Relaxed structures from a DFT study of SiH2Cl2 adsorbed on bare Cu(100)

They can include metastable forms and reference structures, such as a clean host or a free molecule. Learned potentials proposed many of the starting structures, and made any amorphous part.

A slab (Cl2Cu64H2Si), relaxed in r2SCAN+rVV10 with the first 32 atoms held:
69
Lattice="10.07 0 0 0 10.07 0 0 0 26" pbc="T T F"
Cu 1.259 1.259 5
Cu 3.776 1.259 5
Cu 6.294 1.259 5
Cu 8.811 1.259 5
Cu 1.259 3.776 5
Cu 3.776 3.776 5
Cu 6.294 3.776 5
Cu 8.811 3.776 5
Cu 1.259 6.294 5
Cu 3.776 6.294 5
Cu 6.294 6.294 5
Cu 8.811 6.294 5
Cu 1.259 8.811 5
Cu 3.776 8.811 5
Cu 6.294 8.811 5
Cu 8.811 8.811 5
Cu 0 0 6.78
Cu 2.518 0 6.78
Cu 5.035 0 6.78
Cu 7.553 0 6.78
Cu 0 2.518 6.78
Cu 2.518 2.518 6.78
Cu 5.035 2.518 6.78
Cu 7.553 2.518 6.78
Cu 0 5.035 6.78
Cu 2.518 5.035 6.78
Cu 5.035 5.035 6.78
Cu 7.553 5.035 6.78
Cu 0 7.553 6.78
Cu 2.518 7.553 6.78
Cu 5.035 7.553 6.78
Cu 7.553 7.553 6.78
Cu 1.248 1.235 8.593
Cu 3.76 1.24 8.578
Cu 6.3 1.278 8.567
Cu 8.823 1.276 8.586
Cu 1.229 3.745 8.58
Cu 3.77 3.779 8.55
Cu 6.287 3.783 8.582
Cu 8.792 3.756 8.599
Cu 1.265 6.295 8.575
Cu 3.764 6.309 8.588
Cu 6.295 6.302 8.555
Cu 8.827 6.303 8.578
Cu 1.268 8.799 8.558
Cu 3.776 8.806 8.581
Cu 6.323 8.841 8.578
Cu 8.829 8.806 8.559
Cu 5.077 0.008 10.291
Cu 2.515 2.525 10.299
Cu 4.971 2.519 10.297
Cu 2.513 5.004 10.289
Cu 5.024 5.046 10.297
Cu 10.068 5.014 10.296
Cu 7.548 5.088 10.299
Cu 5.072 7.555 10.299
Cu 7.556 7.581 10.298
Cu 10.051 10.016 10.349
Cu 2.563 0.024 10.357
Cu 7.601 0.04 10.373
Cu 0.012 2.504 10.424
Cu 7.451 2.566 10.386
Cu 2.572 7.502 10.371
Cu 10.048 7.493 10.354
Cl 1.362 8.734 12.021
Si 8.785 1.284 12.06
H 10.009 2.325 12.092
Cl 7.306 2.664 12.877
H 9.115 0.533 13.3

A slab (Cl2Cu64H2Si), relaxed in r2SCAN+rVV10 with the first 32 atoms held:
69
Lattice="10.07 0 0 0 10.07 0 0 0 26" pbc="T T F"
Cu 1.259 1.259 5
Cu 3.776 1.259 5
Cu 6.294 1.259 5
Cu 8.811 1.259 5
Cu 1.259 3.776 5
Cu 3.776 3.776 5
Cu 6.294 3.776 5
Cu 8.811 3.776 5
Cu 1.259 6.294 5
Cu 3.776 6.294 5
Cu 6.294 6.294 5
Cu 8.811 6.294 5
Cu 1.259 8.811 5
Cu 3.776 8.811 5
Cu 6.294 8.811 5
Cu 8.811 8.811 5
Cu 0 0 6.78
Cu 2.518 0 6.78
Cu 5.035 0 6.78
Cu 7.553 0 6.78
Cu 0 2.518 6.78
Cu 2.518 2.518 6.78
Cu 5.035 2.518 6.78
Cu 7.553 2.518 6.78
Cu 0 5.035 6.78
Cu 2.518 5.035 6.78
Cu 5.035 5.035 6.78
Cu 7.553 5.035 6.78
Cu 0 7.553 6.78
Cu 2.518 7.553 6.78
Cu 5.035 7.553 6.78
Cu 7.553 7.553 6.78
Cu 8.807 8.814 8.547
Cu 1.243 1.254 8.587
Cu 3.779 1.262 8.553
Cu 6.316 1.256 8.599
Cu 8.808 1.259 8.599
Cu 1.241 3.781 8.596
Cu 3.773 3.775 8.564
Cu 6.291 3.773 8.551
Cu 8.829 3.774 8.58
Cu 1.237 6.296 8.594
Cu 3.775 6.291 8.554
Cu 6.308 6.3 8.58
Cu 8.815 6.298 8.586
Cu 1.256 8.812 8.565
Cu 3.78 8.811 8.556
Cu 6.303 8.808 8.578
Cu 0.042 -0.001 10.342
Cu 2.532 0.002 10.287
Cu 5.012 -0.001 10.296
Cu 2.541 2.517 10.3
Cu 5.032 2.521 10.302
Cu 2.538 5.037 10.303
Cu 5.015 5.033 10.302
Cu 7.484 5.022 10.329
Cu 5.021 7.546 10.296
Cu 0.037 7.565 10.34
Cu 2.533 7.553 10.291
Cu 7.505 0.019 10.352
Cu 0.041 2.486 10.363
Cu 7.524 2.548 10.351
Cu 0.043 5.07 10.407
Cu 7.522 7.518 10.361
Cl 8.787 8.854 12.008
H 0.084 5.071 12.104
Si 8.643 4.558 12.196
Cl 9.099 2.504 12.719
H 8.278 5.121 13.522

A slab (Cl2Cu64H2Si), relaxed in rev-vdW-DF2 with the first 32 atoms held:
69
Lattice="10.204 0 0 0 10.204 0 0 0 26.3458" pbc="T T F"
Cu 1.276 1.276 5.066
Cu 3.826 1.276 5.066
Cu 6.378 1.276 5.066
Cu 8.928 1.276 5.066
Cu 1.276 3.826 5.066
Cu 3.826 3.826 5.066
Cu 6.378 3.826 5.066
Cu 8.928 3.826 5.066
Cu 1.276 6.378 5.066
Cu 3.826 6.378 5.066
Cu 6.378 6.378 5.066
Cu 8.928 6.378 5.066
Cu 1.276 8.928 5.066
Cu 3.826 8.928 5.066
Cu 6.378 8.928 5.066
Cu 8.928 8.928 5.066
Cu 0 0 6.87
Cu 2.551 0 6.87
Cu 5.102 0 6.87
Cu 7.653 0 6.87
Cu 0 2.551 6.87
Cu 2.551 2.551 6.87
Cu 5.102 2.551 6.87
Cu 7.653 2.551 6.87
Cu 0 5.102 6.87
Cu 2.551 5.102 6.87
Cu 5.102 5.102 6.87
Cu 7.653 5.102 6.87
Cu 0 7.653 6.87
Cu 2.551 7.653 6.87
Cu 5.102 7.653 6.87
Cu 7.653 7.653 6.87
Cu 1.292 1.291 8.71
Cu 3.81 1.283 8.704
Cu 6.373 1.272 8.672
Cu 8.932 1.276 8.674
Cu 1.283 3.81 8.704
Cu 3.837 3.837 8.673
Cu 6.394 3.833 8.669
Cu 8.957 3.799 8.702
Cu 1.272 6.374 8.672
Cu 3.833 6.394 8.669
Cu 6.381 6.381 8.681
Cu 8.923 6.361 8.676
Cu 1.275 8.932 8.674
Cu 6.361 8.923 8.676
Cu 8.914 8.914 8.671
Cu 3.799 8.957 8.702
Cu 5.08 -0.001 10.442
Cu 7.663 2.549 10.437
Cu 5.163 2.557 10.422
Cu -0.001 5.08 10.442
Cu 5.106 5.106 10.419
Cu 7.653 5.099 10.436
Cu 2.557 5.163 10.422
Cu 7.65 7.65 10.435
Cu 10.201 7.622 10.42
Cu 2.549 7.663 10.437
Cu 5.099 7.653 10.436
Cu 10.148 10.148 10.43
Cu 7.622 10.201 10.42
Cu 2.499 0.004 10.545
Cu 0.004 2.5 10.545
Cu 2.653 2.653 10.503
H 2.47 0.062 12.165
Si 1.197 1.197 12.188
H 0.064 2.47 12.165
Cl 2.639 2.637 12.983
Cl 0.272 0.274 13.816

A slab (Cl2Cu64H2Si), relaxed in vdW-DF2 with the first 32 atoms held:
69
Lattice="10.6168 0 0 0 10.6168 0 0 0 27.4118" pbc="T T F"
Cu 1.327 1.327 5.271
Cu 3.981 1.327 5.271
Cu 6.636 1.327 5.271
Cu 9.289 1.327 5.271
Cu 1.327 3.981 5.271
Cu 3.981 3.981 5.271
Cu 6.636 3.981 5.271
Cu 9.289 3.981 5.271
Cu 1.327 6.636 5.271
Cu 3.981 6.636 5.271
Cu 6.636 6.636 5.271
Cu 9.289 6.636 5.271
Cu 1.327 9.289 5.271
Cu 3.981 9.289 5.271
Cu 6.636 9.289 5.271
Cu 9.289 9.289 5.271
Cu 0 0 7.148
Cu 2.655 0 7.148
Cu 5.308 0 7.148
Cu 7.963 0 7.148
Cu 0 2.655 7.148
Cu 2.655 2.655 7.148
Cu 5.308 2.655 7.148
Cu 7.963 2.655 7.148
Cu 0 5.308 7.148
Cu 2.655 5.308 7.148
Cu 5.308 5.308 7.148
Cu 7.963 5.308 7.148
Cu 0 7.963 7.148
Cu 2.655 7.963 7.148
Cu 5.308 7.963 7.148
Cu 7.963 7.963 7.148
Cu 1.329 1.329 9.036
Cu 3.981 1.329 9.037
Cu 6.636 1.327 9.032
Cu 9.286 1.327 9.029
Cu 1.328 3.982 9.036
Cu 3.98 3.98 9.037
Cu 6.635 3.982 9.033
Cu 9.288 3.984 9.032
Cu 1.325 6.635 9.031
Cu 3.984 6.635 9.031
Cu 6.636 6.636 9.034
Cu 9.289 6.637 9.033
Cu 1.326 9.288 9.03
Cu 3.985 9.287 9.03
Cu 6.637 9.289 9.033
Cu 9.288 9.288 9.032
Cu 10.613 0.001 10.846
Cu 10.607 2.655 10.845
Cu 2.658 10.605 10.844
Cu 5.311 -0.001 10.853
Cu 7.963 0.001 10.855
Cu 2.653 2.655 10.862
Cu 5.313 2.653 10.854
Cu 7.962 2.654 10.856
Cu -0.001 5.31 10.854
Cu 2.654 5.315 10.851
Cu 5.309 5.309 10.855
Cu 7.962 5.309 10.856
Cu 0.001 7.965 10.855
Cu 2.654 7.959 10.852
Cu 5.308 7.963 10.855
Cu 7.963 7.963 10.857
H 2.639 10.483 13.686
H 0.336 0.641 14.012
Cl 2.371 2.702 14.227
Si 1.733 0.728 14.465
Cl 1.835 0.189 16.463

A slab (Cl2Cu64H2Si), relaxed in rev-vdW-DF2 with the first 32 atoms held:
69
Lattice="10.204 0 0 0 10.204 0 0 0 26.3458" pbc="T T F"
Cu 1.276 1.276 5.066
Cu 3.826 1.276 5.066
Cu 6.378 1.276 5.066
Cu 8.928 1.276 5.066
Cu 1.276 3.826 5.066
Cu 3.826 3.826 5.066
Cu 6.378 3.826 5.066
Cu 8.928 3.826 5.066
Cu 1.276 6.378 5.066
Cu 3.826 6.378 5.066
Cu 6.378 6.378 5.066
Cu 8.928 6.378 5.066
Cu 1.276 8.928 5.066
Cu 3.826 8.928 5.066
Cu 6.378 8.928 5.066
Cu 8.928 8.928 5.066
Cu 0 0 6.87
Cu 2.551 0 6.87
Cu 5.102 0 6.87
Cu 7.653 0 6.87
Cu 0 2.551 6.87
Cu 2.551 2.551 6.87
Cu 5.102 2.551 6.87
Cu 7.653 2.551 6.87
Cu 0 5.102 6.87
Cu 2.551 5.102 6.87
Cu 5.102 5.102 6.87
Cu 7.653 5.102 6.87
Cu 0 7.653 6.87
Cu 2.551 7.653 6.87
Cu 5.102 7.653 6.87
Cu 7.653 7.653 6.87
Cu 1.26 1.272 8.698
Cu 3.827 1.279 8.665
Cu 6.394 1.269 8.705
Cu 8.925 1.275 8.704
Cu 1.257 3.833 8.707
Cu 3.822 3.824 8.672
Cu 6.375 3.826 8.664
Cu 8.945 3.828 8.692
Cu 1.256 6.38 8.702
Cu 3.827 6.376 8.663
Cu 6.394 6.381 8.692
Cu 8.933 6.379 8.698
Cu 1.275 8.932 8.673
Cu 3.83 8.929 8.667
Cu 6.385 8.923 8.688
Cu 8.924 8.93 8.657
Cu 2.565 0.002 10.425
Cu 5.08 -0.001 10.433
Cu 2.568 2.551 10.437
Cu 5.095 2.554 10.437
Cu 2.576 5.104 10.436
Cu 5.081 5.099 10.435
Cu 5.09 7.646 10.432
Cu 2.568 7.653 10.426
Cu 0.041 0.004 10.468
Cu 7.607 0.017 10.478
Cu 0.031 2.522 10.489
Cu 7.62 2.568 10.465
Cu 0.053 5.14 10.535
Cu 7.582 5.086 10.475
Cu 7.625 7.619 10.488
Cu 0.039 7.671 10.463
Cl 8.902 8.971 12.16
H 0.082 5.154 12.262
Si 8.764 4.67 12.363
Cl 9.188 2.598 12.886
H 8.412 5.252 13.697

A slab (Cl2Cu64H2Si), relaxed in vdW-DF2 with the first 32 atoms held:
69
Lattice="10.6168 0 0 0 10.6168 0 0 0 27.4118" pbc="T T F"
Cu 1.327 1.327 5.271
Cu 3.981 1.327 5.271
Cu 6.636 1.327 5.271
Cu 9.289 1.327 5.271
Cu 1.327 3.981 5.271
Cu 3.981 3.981 5.271
Cu 6.636 3.981 5.271
Cu 9.289 3.981 5.271
Cu 1.327 6.636 5.271
Cu 3.981 6.636 5.271
Cu 6.636 6.636 5.271
Cu 9.289 6.636 5.271
Cu 1.327 9.289 5.271
Cu 3.981 9.289 5.271
Cu 6.636 9.289 5.271
Cu 9.289 9.289 5.271
Cu 0 0 7.148
Cu 2.655 0 7.148
Cu 5.308 0 7.148
Cu 7.963 0 7.148
Cu 0 2.655 7.148
Cu 2.655 2.655 7.148
Cu 5.308 2.655 7.148
Cu 7.963 2.655 7.148
Cu 0 5.308 7.148
Cu 2.655 5.308 7.148
Cu 5.308 5.308 7.148
Cu 7.963 5.308 7.148
Cu 0 7.963 7.148
Cu 2.655 7.963 7.148
Cu 5.308 7.963 7.148
Cu 7.963 7.963 7.148
Cu 1.353 1.32 9.001
Cu 3.986 1.325 9.022
Cu 6.627 1.345 9.025
Cu 9.282 1.336 9.019
Cu 1.308 4.008 9.043
Cu 3.977 3.977 9.015
Cu 6.647 3.994 9.038
Cu 3.975 6.632 8.998
Cu 1.325 9.268 9.031
Cu 3.983 9.298 9.01
Cu 6.646 9.264 9.035
Cu 9.292 9.264 9.031
Cu 9.286 4.005 9.061
Cu 1.273 6.639 9.086
Cu 6.672 6.637 9.062
Cu 9.289 6.637 9.094
Cu 0.033 0.04 10.8
Cu 7.934 0.028 10.793
Cu 0.059 2.599 10.801
Cu 2.668 2.654 10.85
Cu 5.292 2.659 10.847
Cu 2.669 5.311 10.849
Cu 5.255 5.311 10.844
Cu 2.7 7.959 10.844
Cu 5.276 7.955 10.84
Cu 2.664 10.615 10.842
Cu 5.303 10.614 10.848
Cu 7.935 2.608 10.877
Cu 0.062 5.27 10.982
Cu 7.836 5.304 10.971
Cu 0.125 8.011 10.96
Cu 7.854 8 10.971
H 10.454 5.164 12.837
Cl 9.326 8.405 12.833
Si 8.917 4.977 12.99
Cl 8.863 2.849 13.526
H 8.628 5.641 14.283
